Relaxed structures: I4/mcm Ta2Ni(211) on Pm-3m ScPt(110)

3 cells of Ta2Ni(211) on 8 of ScPt(110), with [01-1] along [1-12]; the film is strained by +3.7% and +2.2% in the plane and −2.2% along its normal. The learned potential PET-MAD placed the film on the substrate, for up to three pairs of terminations. DFT then relaxed up to 6 Å on each side of the interface, with the rest of the substrate held and the rest of the film rigid, and the same atoms of each slab alone.

The interface (30 Ni, 40 Pt, 40 Sc and 60 Ta atoms), relaxed in r2SCAN+rVV10:
170
Lattice="6.5641 4.6415 0 -6.5641 13.9246 0 0 0 34.56" pbc="T T F"
Sc 0.003 4.632 6.548
Sc 3.285 4.632 6.548
Sc -3.279 9.274 6.548
Sc 0.003 9.274 6.548
Sc 3.285 9.274 6.548
Sc -3.279 13.915 6.548
Sc 0.003 13.915 6.548
Sc 0.003 18.557 6.548
Pt 1.641 2.309 6.805
Pt -1.641 6.95 6.805
Pt 1.641 6.95 6.805
Pt 4.923 6.95 6.805
Pt -4.923 11.592 6.805
Pt -1.641 11.592 6.805
Pt 1.641 11.592 6.805
Pt -1.641 16.233 6.805
Pt -1.645 4.631 8.849
Pt 1.638 4.631 8.849
Pt 4.92 4.631 8.849
Pt -1.645 9.273 8.849
Pt 1.638 9.273 8.849
Pt -4.927 13.914 8.849
Pt -1.645 13.914 8.849
Pt 1.638 13.914 8.849
Sc 0 2.311 8.894
Sc 0 6.952 8.894
Sc 3.282 6.952 8.894
Sc -3.282 11.594 8.894
Sc 0 11.594 8.894
Sc 3.282 11.594 8.894
Sc -3.282 16.236 8.894
Sc 0 16.236 8.894
Sc 0 0 11.183
Pt 1.641 2.321 11.183
Sc 0 4.641 11.183
Sc 3.282 4.641 11.183
Pt -1.641 6.962 11.183
Pt 1.641 6.962 11.183
Pt 4.923 6.962 11.183
Sc -3.282 9.283 11.183
Sc 0 9.283 11.183
Sc 3.282 9.283 11.183
Pt -4.923 11.604 11.183
Pt -1.641 11.604 11.183
Pt 1.641 11.604 11.183
Sc -3.282 13.925 11.183
Sc 0 13.925 11.183
Pt -1.641 16.245 11.183
Pt 1.571 4.613 13.405
Pt 4.92 4.68 13.45
Sc 0.034 6.869 13.435
Pt -1.592 9.277 13.387
Pt 1.634 9.371 13.408
Sc 3.235 11.61 13.418
Pt 1.664 13.916 13.43
Pt -1.602 13.995 13.372
Sc -0.003 2.32 13.48
Pt -1.704 4.593 13.513
Sc 3.17 7.023 13.536
Sc -3.281 11.596 13.522
Pt -4.885 13.979 13.515
Sc -3.246 16.21 13.49
Sc 0.049 16.307 13.488
Sc -0.091 11.669 13.584
Pt -1.648 6.94 15.474
Sc 3.18 4.555 15.62
Pt 1.635 11.818 15.633
Pt 4.662 6.976 15.721
Sc 0.13 8.991 15.691
Sc -3.062 9.293 15.704
Pt -1.449 16.496 15.735
Sc -0.042 0.309 15.825
Pt -4.995 12.047 15.84
Sc -2.8 13.665 15.809
Sc -0.061 4.325 15.867
Pt 2.276 1.989 16.028
Sc 3.21 9.484 16.002
Sc 0.395 14.246 15.965
Pt 1.341 6.55 16.064
Pt -1.24 11.204 16.16
Ni 0.958 10.404 17.638
Ni 3.218 5.89 17.697
Ni -1.359 14.951 17.73
Ta -1.224 6.561 17.997
Ta -3.525 11.235 17.959
Ta 0.795 2.032 18.149
Ta 3.704 3.177 18.249
Ta 2.409 12.505 18.187
Ta 0.131 17.036 18.216
Ta 1.603 7.952 18.327
Ta 4.683 7.953 18.259
Ta -0.664 12.538 18.323
Ta 0.981 4.769 18.646
Ta -1.294 9.312 18.597
Ni 5.292 5.302 18.701
Ni 3.125 10.041 18.732
Ta -3.567 13.931 18.699
Ni 0.885 14.595 18.731
Ni -1.325 5.048 20.022
Ni -3.547 9.653 19.973
Ni -5.766 14.266 19.986
Ta 3.091 5.863 20.224
Ta 0.846 10.476 20.198
Ta -1.346 15.098 20.249
Ta 2.31 2.58 20.52
Ta 0.113 7.238 20.515
Ta -2.097 11.828 20.514
Ta -2.847 7.182 20.624
Ta -5.061 11.784 20.607
Ta -0.659 2.533 20.662
Ta 5.169 3.908 20.919
Ta 3.01 8.599 20.944
Ta 0.813 13.195 20.932
Ni -1.386 9.358 21.141
Ni 0.823 4.736 21.163
Ni -3.586 13.985 21.162
Ni 2.95 4.343 22.322
Ni 0.754 8.99 22.321
Ni -1.437 13.608 22.325
Ta -3.601 9.78 22.535
Ta -5.791 14.415 22.533
Ta -1.4 5.147 22.554
Ta 4.398 6.519 22.858
Ta 2.21 11.16 22.858
Ta 0.022 15.802 22.858
Ta 1.449 6.489 22.956
Ta -0.739 11.13 22.956
Ta -2.927 15.772 22.956
Ta 0.718 3.221 23.275
Ta -1.47 7.863 23.275
Ta -3.658 12.504 23.275
Ni 5.104 4.005 23.477
Ni 2.916 8.646 23.477
Ni 0.728 13.288 23.477
Ni -1.492 3.629 24.64
Ni -3.68 8.27 24.64
Ni -5.868 12.912 24.64
Ta 2.889 4.45 24.878
Ta 0.701 9.092 24.878
Ta -1.487 13.733 24.878
Ta -0.024 5.834 25.201
Ta -2.212 10.475 25.201
Ta -4.4 15.117 25.201
Ta 5.757 5.749 25.255
Ta 3.569 10.391 25.255
Ta 1.381 15.032 25.255
Ta 2.808 7.177 25.616
Ta 0.62 11.819 25.616
Ta -1.568 16.46 25.616
Ni 0.688 3.312 25.825
Ni -1.5 7.954 25.825
Ni -3.689 12.595 25.825
Ni 2.777 3.005 27.123
Ta -1.533 3.662 27.102
Ni 0.589 7.647 27.123
Ta -3.721 8.304 27.102
Ni -1.599 12.288 27.123
Ta -5.909 12.945 27.102
Ta 4.343 5.1 27.42
Ta 2.155 9.742 27.42
Ta -0.033 14.383 27.42
Ta 1.34 5.168 27.45
Ta -0.848 9.809 27.45
Ta -3.036 14.451 27.45
Ta 0.579 1.712 27.706
Ta -1.609 6.354 27.706
Ta -3.798 10.995 27.706
Ni 2.898 7.212 28.065
Ni 0.71 11.853 28.065
Ni -1.478 16.495 28.065

The strained slab of I4/mcm Ta2Ni(211) alone (30 Ni and 60 Ta atoms), relaxed in r2SCAN+rVV10:
90
Lattice="6.5641 4.6415 0 -6.5641 13.9246 0 0 0 24" pbc="T T F"
Ni 3.104 5.803 6.824
Ni 0.915 10.444 6.824
Ni -1.273 15.086 6.824
Ta 1.037 1.982 7.196
Ta -1.151 6.623 7.195
Ta -3.339 11.265 7.196
Ta 3.789 3.281 7.404
Ta 4.6 7.83 7.42
Ta 1.6 7.922 7.404
Ta 2.412 12.471 7.42
Ta -0.588 12.564 7.404
Ta 0.224 17.112 7.421
Ta 0.938 4.655 7.745
Ta -1.25 9.295 7.745
Ta -3.438 13.937 7.745
Ni 5.344 5.361 7.751
Ni 3.155 10.002 7.751
Ni 0.967 14.644 7.751
Ni -1.294 5.016 9.056
Ni -3.482 9.658 9.056
Ni -5.67 14.299 9.056
Ta 3.102 5.838 9.268
Ta 0.914 10.479 9.268
Ta -1.274 15.121 9.268
Ta 2.366 2.602 9.623
Ta 0.178 7.243 9.623
Ta -2.01 11.885 9.623
Ta -0.61 2.522 9.719
Ta -2.798 7.163 9.719
Ta -4.986 11.805 9.719
Ta 5.228 3.926 10.02
Ta 3.039 8.568 10.02
Ta 0.851 13.209 10.02
Ni 0.859 4.734 10.258
Ni -1.33 9.375 10.258
Ni -3.518 14.017 10.258
Ni 2.997 4.351 11.412
Ni 0.808 8.993 11.412
Ni -1.379 13.634 11.412
Ta -1.36 5.133 11.627
Ta -3.548 9.774 11.627
Ta -5.736 14.416 11.627
Ta 1.504 6.49 12.049
Ta 4.452 6.52 11.95
Ta -0.684 11.132 12.049
Ta 2.264 11.162 11.95
Ta -2.872 15.773 12.049
Ta 0.076 15.803 11.95
Ta 0.773 3.222 12.368
Ta -1.415 7.864 12.368
Ta -3.603 12.505 12.368
Ni 5.159 4.006 12.569
Ni 2.97 8.648 12.569
Ni 0.782 13.289 12.569
Ni -1.438 3.63 13.732
Ni -3.626 8.271 13.732
Ni -5.814 12.913 13.732
Ta 2.944 4.451 13.971
Ta 0.756 9.093 13.971
Ta -1.432 13.735 13.971
Ta 0.031 5.835 14.293
Ta 5.811 5.751 14.347
Ta 3.623 10.392 14.347
Ta -2.158 10.476 14.293
Ta 1.435 15.034 14.347
Ta -4.346 15.118 14.293
Ta 2.862 7.178 14.708
Ta 0.674 11.82 14.708
Ta -1.514 16.462 14.708
Ni 0.742 3.314 14.917
Ni -1.446 7.955 14.917
Ni -3.634 12.597 14.917
Ni 2.831 3.006 16.215
Ta -1.478 3.663 16.194
Ni 0.643 7.648 16.215
Ta -3.667 8.305 16.194
Ni -1.545 12.29 16.215
Ta -5.854 12.947 16.194
Ta 4.398 5.102 16.512
Ta 1.395 5.169 16.543
Ta 2.21 9.743 16.512
Ta -0.793 9.81 16.543
Ta 0.022 14.385 16.512
Ta -2.981 14.452 16.543
Ta 0.633 1.714 16.798
Ta -1.555 6.355 16.798
Ta -3.743 10.997 16.798
Ni 2.952 7.213 17.157
Ni 0.764 11.854 17.157
Ni -1.424 16.496 17.157

The interface (30 Ni, 40 Pt, 40 Sc and 60 Ta atoms), relaxed in r2SCAN+rVV10:
170
Lattice="6.5641 4.6415 0 -6.5641 13.9246 0 0 0 35.84" pbc="T T F"
Sc 0.003 4.632 6.803
Sc 3.285 4.632 6.803
Sc -3.279 9.274 6.803
Sc 0.003 9.274 6.803
Sc 3.285 9.274 6.803
Sc -3.279 13.915 6.803
Sc 0.003 13.915 6.803
Sc 0.003 18.557 6.803
Pt 1.641 2.309 7.06
Pt -1.641 6.95 7.06
Pt 1.641 6.95 7.06
Pt 4.923 6.95 7.06
Pt -4.923 11.592 7.06
Pt -1.641 11.592 7.06
Pt 1.641 11.592 7.06
Pt -1.641 16.233 7.06
Sc 0 2.311 9.149
Pt -1.645 4.631 9.104
Pt 1.638 4.631 9.104
Pt 4.92 4.631 9.104
Sc 0 6.952 9.149
Sc 3.282 6.952 9.149
Pt -1.645 9.273 9.104
Pt 1.638 9.273 9.104
Sc -3.282 11.594 9.149
Sc 0 11.594 9.149
Sc 3.282 11.594 9.149
Pt -4.927 13.914 9.104
Pt -1.645 13.914 9.104
Pt 1.638 13.914 9.104
Sc -3.282 16.236 9.149
Sc 0 16.236 9.149
Sc 0 0 11.438
Pt 1.641 2.321 11.438
Sc 0 4.641 11.438
Sc 3.282 4.641 11.438
Pt -1.641 6.962 11.438
Pt 1.641 6.962 11.438
Pt 4.923 6.962 11.438
Sc -3.282 9.283 11.438
Sc 0 9.283 11.438
Sc 3.282 9.283 11.438
Pt -4.923 11.604 11.438
Pt -1.641 11.604 11.438
Pt 1.641 11.604 11.438
Sc -3.282 13.925 11.438
Sc 0 13.925 11.438
Pt -1.641 16.245 11.438
Pt -4.93 13.947 13.637
Sc 3.327 2.384 13.745
Pt 1.623 4.64 13.669
Pt -1.635 4.755 13.653
Pt 4.939 4.775 13.728
Sc 0.102 7.002 13.697
Sc 3.265 7.098 13.662
Pt -1.706 9.347 13.69
Pt 1.651 9.403 13.673
Sc -0.062 11.671 13.693
Sc 3.229 11.656 13.728
Pt -1.608 13.986 13.722
Pt 1.622 13.979 13.719
Sc 0.082 2.339 13.842
Sc -3.337 11.62 13.836
Sc -0.037 16.355 13.778
Pt -1.617 7.102 15.69
Pt 4.785 7.34 15.796
Sc 3.236 4.973 15.922
Sc 0.082 9.308 15.899
Pt 1.529 11.834 15.896
Sc -3.36 13.922 15.902
Sc -0.07 4.746 16.008
Pt -1.486 11.896 16.015
Pt 2.001 2.585 16.147
Pt 1.861 7.386 16.098
Sc 0.021 14.221 16.101
Pt -1.703 16.693 16.12
Sc -3.199 9.401 16.192
Pt -5.35 12.132 16.186
Sc 6.316 5.147 16.589
Sc 3.344 9.703 16.655
Ta 1.369 6.002 18.235
Ta -0.868 10.652 18.228
Ta -2.984 15.395 18.186
Ta 4.185 7.146 18.345
Ta -1.516 7.357 18.267
Ta -3.687 11.855 18.283
Ta 0.585 2.767 18.372
Ta 2.02 12.02 18.428
Ta -0.161 16.459 18.416
Ni -5.155 14.03 18.698
Ta 3.524 4.118 18.767
Ni -0.867 4.815 18.758
Ta 1.226 8.713 18.783
Ni -3.039 9.426 18.839
Ta -0.999 13.353 18.818
Ni 1.261 4.39 20.1
Ta 5.718 5.242 20.066
Ni -0.949 9.041 20.14
Ta 3.469 9.89 20.052
Ni -3.142 13.667 20.072
Ta 1.266 14.512 20.141
Ta 2.721 6.641 20.627
Ta 0.538 11.268 20.623
Ta -1.67 15.914 20.625
Ta 1.941 1.876 20.685
Ta -0.258 6.551 20.712
Ta -2.429 11.215 20.743
Ta -0.995 3.309 20.974
Ta -3.18 7.946 21.007
Ta -5.357 12.587 20.96
Ni 3.418 4.128 21.245
Ni 1.225 8.77 21.256
Ni -0.972 13.413 21.268
Ni 3.368 8.399 22.355
Ni 1.168 13.036 22.373
Ni -1.008 17.681 22.358
Ta 1.167 4.525 22.611
Ta -1.024 9.17 22.632
Ta -3.221 13.809 22.607
Ta 0.418 1.255 22.874
Ta -1.771 5.888 22.876
Ta -3.966 10.54 22.888
Ta 4.073 5.878 23.029
Ta 1.884 10.521 23.033
Ta -0.309 15.177 23.035
Ta 3.317 2.612 23.335
Ta 1.129 7.253 23.335
Ta -1.059 11.895 23.335
Ni -1.056 3.409 23.552
Ni -3.244 8.05 23.552
Ni -5.432 12.692 23.552
Ni 1.111 3.027 24.692
Ni -1.077 7.668 24.692
Ni -3.265 12.31 24.692
Ta 3.295 8.473 24.94
Ta 1.107 13.115 24.94
Ta -1.081 17.756 24.94
Ta -0.402 5.147 25.309
Ta 2.571 5.238 25.253
Ta -2.591 9.788 25.309
Ta 0.383 9.879 25.253
Ta -4.779 14.43 25.309
Ta -1.805 14.521 25.253
Ta 5.413 6.557 25.663
Ta 3.225 11.199 25.663
Ta 1.037 15.84 25.663
Ni 3.274 2.722 25.894
Ni 1.086 7.364 25.894
Ni -1.102 12.006 25.894
Ta 1.032 3.117 27.172
Ni 3.194 7.027 27.185
Ta -1.156 7.759 27.172
Ni 1.006 11.669 27.185
Ta -3.344 12.4 27.172
Ni -1.182 16.311 27.185
Ta -1.786 4.452 27.523
Ta 3.953 4.559 27.514
Ta -3.974 9.094 27.523
Ta 1.765 9.2 27.514
Ta -6.162 13.735 27.523
Ta -0.423 13.842 27.514
Ta 0.976 5.809 27.777
Ta -1.212 10.451 27.777
Ta -3.4 15.093 27.777
Ni 5.44 6.593 28.181
Ni 3.251 11.235 28.181
Ni 1.063 15.876 28.181
Ni 1.099 1.593 29.098
Ni -1.089 6.234 29.098
Ni -3.277 10.876 29.098

The strained slab of I4/mcm Ta2Ni(211) alone (30 Ni and 60 Ta atoms), relaxed in r2SCAN+rVV10:
90
Lattice="6.5641 4.6415 0 -6.5641 13.9246 0 0 0 24" pbc="T T F"
Ta 1.475 5.992 6.533
Ta -0.713 10.633 6.532
Ta -2.901 15.275 6.533
Ta 0.601 2.538 6.82
Ta -1.586 7.18 6.82
Ta 4.144 7.456 6.823
Ta -3.774 11.821 6.82
Ta 1.956 12.098 6.823
Ta -0.232 16.74 6.824
Ta 3.571 3.993 7.1
Ni -0.782 4.765 7.147
Ta 1.383 8.634 7.1
Ni -2.97 9.407 7.147
Ta -0.805 13.275 7.1
Ni -5.157 14.049 7.147
Ni 1.319 4.357 8.364
Ni -0.869 8.999 8.364
Ni -3.057 13.64 8.364
Ta 5.685 5.197 8.513
Ta 3.497 9.838 8.512
Ta 1.309 14.48 8.512
Ta 2.767 6.611 8.95
Ta 0.579 11.253 8.95
Ta -1.609 15.894 8.95
Ta 2.004 1.875 9.059
Ta -0.184 6.516 9.059
Ta -2.372 11.158 9.059
Ta -0.933 3.272 9.352
Ta -3.121 7.914 9.352
Ta -5.309 12.555 9.352
Ni 3.443 4.104 9.595
Ni 1.255 8.745 9.595
Ni -0.933 13.387 9.595
Ni 3.391 8.358 10.729
Ni 1.203 12.999 10.729
Ni -0.985 17.641 10.729
Ta 1.21 4.503 10.953
Ta -0.978 9.145 10.953
Ta -3.166 13.786 10.953
Ta 0.444 1.214 11.243
Ta -1.745 5.855 11.243
Ta -3.933 10.497 11.243
Ta 4.098 5.858 11.39
Ta 1.91 10.499 11.39
Ta -0.278 15.141 11.39
Ta 3.353 2.585 11.691
Ta 1.165 7.227 11.691
Ta -1.023 11.868 11.691
Ni -1.02 3.382 11.908
Ni -3.208 8.024 11.908
Ni -5.396 12.665 11.908
Ni 1.146 3 13.048
Ni -1.042 7.642 13.048
Ni -3.23 12.283 13.048
Ta 3.33 8.447 13.297
Ta 1.142 13.088 13.297
Ta -1.046 17.73 13.297
Ta 2.607 5.211 13.61
Ta 0.419 9.853 13.61
Ta -1.769 14.494 13.61
Ta -0.367 5.12 13.666
Ta -2.555 9.762 13.666
Ta -4.743 14.403 13.666
Ta 5.449 6.531 14.019
Ta 3.261 11.172 14.019
Ta 1.073 15.814 14.019
Ni 3.309 2.696 14.25
Ni 1.121 7.337 14.25
Ni -1.067 11.979 14.25
Ta 1.067 3.091 15.528
Ni 3.23 7.001 15.542
Ta -1.121 7.732 15.528
Ni 1.042 11.642 15.542
Ta -3.309 12.374 15.528
Ni -1.146 16.284 15.542
Ta -1.75 4.426 15.88
Ta 3.989 4.532 15.871
Ta -3.938 9.067 15.88
Ta 1.801 9.174 15.871
Ta -6.127 13.709 15.88
Ta -0.387 13.815 15.871
Ta 1.012 5.783 16.133
Ta -1.176 10.425 16.133
Ta -3.364 15.066 16.133
Ni 5.475 6.566 16.537
Ni 3.287 11.208 16.537
Ni 1.099 15.85 16.537
Ni 1.135 1.566 17.455
Ni -1.054 6.208 17.455
Ni -3.242 10.85 17.455

The interface (30 Ni, 40 Pt, 40 Sc and 60 Ta atoms), relaxed in r2SCAN+rVV10:
170
Lattice="6.5641 4.6415 0 -6.5641 13.9246 0 0 0 34.56" pbc="T T F"
Sc 0.003 4.632 6.615
Sc 3.285 4.632 6.615
Sc -3.279 9.274 6.615
Sc 0.003 9.274 6.615
Sc 3.285 9.274 6.615
Sc -3.279 13.915 6.615
Sc 0.003 13.915 6.615
Sc 0.003 18.557 6.615
Pt 1.641 2.309 6.872
Pt -1.641 6.95 6.872
Pt 1.641 6.95 6.872
Pt 4.923 6.95 6.872
Pt -4.923 11.592 6.872
Pt -1.641 11.592 6.872
Pt 1.641 11.592 6.872
Pt -1.641 16.233 6.872
Pt -1.645 4.631 8.916
Pt 1.638 4.631 8.916
Pt 4.92 4.631 8.916
Pt -1.645 9.273 8.916
Pt 1.638 9.273 8.916
Pt -4.927 13.914 8.916
Pt -1.645 13.914 8.916
Pt 1.638 13.914 8.916
Sc 0 2.311 8.961
Sc 0 6.952 8.961
Sc 3.282 6.952 8.961
Sc -3.282 11.594 8.961
Sc 0 11.594 8.961
Sc 3.282 11.594 8.961
Sc -3.282 16.236 8.961
Sc 0 16.236 8.961
Sc 0 0 11.25
Pt 1.641 2.321 11.25
Sc 0 4.641 11.25
Sc 3.282 4.641 11.25
Pt -1.641 6.962 11.25
Pt 1.641 6.962 11.25
Pt 4.923 6.962 11.25
Sc -3.282 9.283 11.25
Sc 0 9.283 11.25
Sc 3.282 9.283 11.25
Pt -4.923 11.604 11.25
Pt -1.641 11.604 11.25
Pt 1.641 11.604 11.25
Sc -3.282 13.925 11.25
Sc 0 13.925 11.25
Pt -1.641 16.245 11.25
Pt -4.944 14.088 13.338
Sc 0.005 6.965 13.448
Sc 3.38 6.995 13.413
Pt -1.563 9.281 13.445
Sc -3.369 11.613 13.443
Pt -1.669 13.998 13.41
Pt 1.727 4.636 13.49
Pt 1.654 9.433 13.46
Sc -0.044 2.439 13.55
Pt -1.808 4.818 13.631
Sc 3.173 11.755 13.593
Pt 5.012 4.725 13.655
Pt 1.523 14.033 13.685
Sc -3.133 16.267 13.703
Sc 0.085 16.387 13.652
Sc -0.105 11.64 13.779
Pt 1.78 7.297 15.312
Pt 1.582 2.577 15.649
Pt -2.284 12.228 15.65
Pt -1.535 7.2 15.679
Sc -2.978 9.519 15.826
Sc -0.035 4.772 15.879
Pt 4.444 7.629 15.933
Sc -0.424 14.086 15.863
Sc 3.158 4.712 15.96
Sc 0.224 9.224 16.006
Pt 1.661 12.227 16.016
Sc -4.28 13.802 15.962
Pt -0.888 17.082 16.044
Sc 3.289 9.943 16.255
Pt -4.973 11.209 16.404
Sc 5.998 5.665 16.458
Ni -2.777 15.761 16.855
Ni -0.592 11.235 17.019
Ni 1.388 6.403 17.416
Ni 3.758 6.11 17.995
Ni 1.502 10.658 17.991
Ni -0.615 15.388 17.978
Ta -2.866 11.432 18.242
Ta 1.616 2.07 18.279
Ta -0.846 6.733 18.253
Ta -1.32 3.498 18.506
Ta -3.556 8.097 18.512
Ta -5.698 12.818 18.512
Ta 4.415 3.573 18.643
Ta 2.251 8.289 18.692
Ta 0.093 12.871 18.719
Ta -2.802 14.142 18.904
Ta -0.706 9.485 18.983
Ni 1.542 14.94 19.023
Ta 1.495 4.701 19.061
Ni 5.914 5.663 19.093
Ni 3.666 10.275 19.101
Ni -0.753 5.261 20.316
Ni -2.919 9.921 20.291
Ni -5.083 14.54 20.317
Ta 3.651 6.052 20.52
Ta -0.715 15.374 20.529
Ta 1.447 10.742 20.551
Ta 0.725 7.461 20.817
Ta -1.466 12.117 20.834
Ta 2.935 2.805 20.853
Ta -2.246 7.431 20.949
Ta -4.417 12.062 20.946
Ta -0.039 2.767 20.962
Ta 5.811 4.172 21.264
Ta 3.602 8.8 21.286
Ta 1.429 13.484 21.259
Ni 1.407 4.975 21.503
Ni -0.777 9.611 21.482
Ni -2.948 14.246 21.467
Ni 3.558 4.596 22.647
Ni 1.37 9.238 22.647
Ni -0.818 13.879 22.647
Ta -0.815 5.388 22.864
Ta -3.003 10.029 22.864
Ta -5.191 14.671 22.864
Ta 5.008 6.768 23.186
Ta 2.82 11.409 23.186
Ta 0.632 16.051 23.186
Ta 2.059 6.738 23.284
Ta -0.129 11.38 23.284
Ta -2.317 16.021 23.284
Ta 1.354 3.472 23.576
Ta -0.834 8.113 23.576
Ta -3.022 12.755 23.576
Ni 5.714 4.24 23.819
Ni 3.526 8.881 23.819
Ni 1.338 13.523 23.819
Ni -0.876 3.878 24.957
Ni -3.065 8.52 24.957
Ni -5.253 13.161 24.957
Ta 3.512 4.697 25.195
Ta 1.324 9.339 25.195
Ta -0.864 13.98 25.195
Ta 0.576 6.073 25.512
Ta -1.612 10.714 25.512
Ta -3.8 15.356 25.512
Ta -0.197 1.361 25.574
Ta -2.385 6.002 25.574
Ta -4.573 10.644 25.574
Ta 3.472 7.406 26.029
Ta 1.284 12.047 26.029
Ta -0.904 16.689 26.029
Ni 1.28 3.575 26.123
Ni -0.908 8.216 26.123
Ni -3.096 12.858 26.123
Ni 3.379 3.244 27.385
Ta -0.928 3.96 27.419
Ni 1.19 7.886 27.385
Ta -3.116 8.601 27.419
Ni -0.997 12.527 27.385
Ta -5.304 13.243 27.419
Ta 5.003 5.248 27.686
Ta 1.966 5.443 27.723
Ta 2.815 9.89 27.686
Ta -0.222 10.085 27.723
Ta 0.627 14.532 27.686
Ta -2.41 14.726 27.723
Ta 1.172 1.986 28.012
Ta -1.016 6.628 28.012
Ta -3.204 11.269 28.012

The strained slab of I4/mcm Ta2Ni(211) alone (30 Ni and 60 Ta atoms), relaxed in r2SCAN+rVV10:
90
Lattice="6.5641 4.6415 0 -6.5641 13.9246 0 0 0 24" pbc="T T F"
Ni 1.483 6.384 6.476
Ni -0.705 11.025 6.476
Ni -2.893 15.667 6.476
Ni 3.718 6.013 7.453
Ni 1.53 10.655 7.453
Ni -0.658 15.296 7.453
Ta 1.589 2.187 7.853
Ta -0.6 6.829 7.853
Ta -2.788 11.47 7.853
Ta -1.392 3.409 8.087
Ta 4.392 3.502 8.091
Ta -3.58 8.051 8.087
Ta 2.204 8.143 8.091
Ta -5.768 12.693 8.087
Ta 0.016 12.785 8.092
Ta 1.532 4.895 8.404
Ni 5.935 5.586 8.43
Ta -0.656 9.537 8.404
Ni 3.747 10.227 8.43
Ta -2.844 14.178 8.404
Ni 1.559 14.869 8.43
Ni -0.703 5.243 9.73
Ni -2.891 9.884 9.73
Ni -5.079 14.526 9.73
Ta 3.694 6.064 9.97
Ta 1.506 10.706 9.97
Ta -0.682 15.347 9.97
Ta 2.949 2.822 10.303
Ta 0.761 7.464 10.303
Ta -1.428 12.106 10.303
Ta -0.027 2.747 10.388
Ta -2.215 7.389 10.388
Ta -4.403 12.03 10.388
Ta 5.826 4.153 10.708
Ta 3.638 8.794 10.708
Ta 1.45 13.436 10.708
Ni 1.442 4.964 10.938
Ni -0.746 9.606 10.938
Ni -2.934 14.247 10.938
Ni 3.591 4.575 12.092
Ni 1.403 9.217 12.092
Ni -0.785 13.858 12.092
Ta -0.782 5.367 12.309
Ta -2.97 10.008 12.309
Ta -5.158 14.65 12.309
Ta 5.041 6.747 12.631
Ta 2.853 11.388 12.631
Ta 0.665 16.03 12.631
Ta 2.092 6.717 12.729
Ta -0.096 11.358 12.729
Ta -2.284 16 12.729
Ta 1.387 3.451 13.021
Ta -0.801 8.092 13.021
Ta -2.989 12.734 13.021
Ni 5.747 4.219 13.263
Ni 3.559 8.86 13.263
Ni 1.371 13.502 13.263
Ni -0.843 3.857 14.402
Ni -3.032 8.499 14.402
Ni -5.22 13.14 14.402
Ta 3.545 4.676 14.639
Ta 1.357 9.318 14.639
Ta -0.831 13.959 14.639
Ta -0.164 1.34 15.019
Ta -2.352 5.981 15.019
Ta 0.609 6.052 14.957
Ta -4.54 10.623 15.019
Ta -1.579 10.693 14.957
Ta -3.767 15.335 14.957
Ta 3.505 7.385 15.474
Ta 1.317 12.026 15.474
Ta -0.871 16.668 15.474
Ni 1.313 3.554 15.568
Ni -0.875 8.195 15.568
Ni -3.063 12.837 15.568
Ni 3.412 3.223 16.83
Ni 1.224 7.864 16.83
Ni -0.964 12.506 16.83
Ta -0.895 3.939 16.863
Ta -3.083 8.581 16.863
Ta -5.271 13.222 16.863
Ta 5.036 5.228 17.131
Ta 2.848 9.869 17.131
Ta 0.66 14.511 17.131
Ta 1.999 5.422 17.168
Ta -0.189 10.063 17.168
Ta -2.377 14.705 17.168
Ta 1.205 1.965 17.457
Ta -0.983 6.607 17.457
Ta -3.171 11.248 17.457
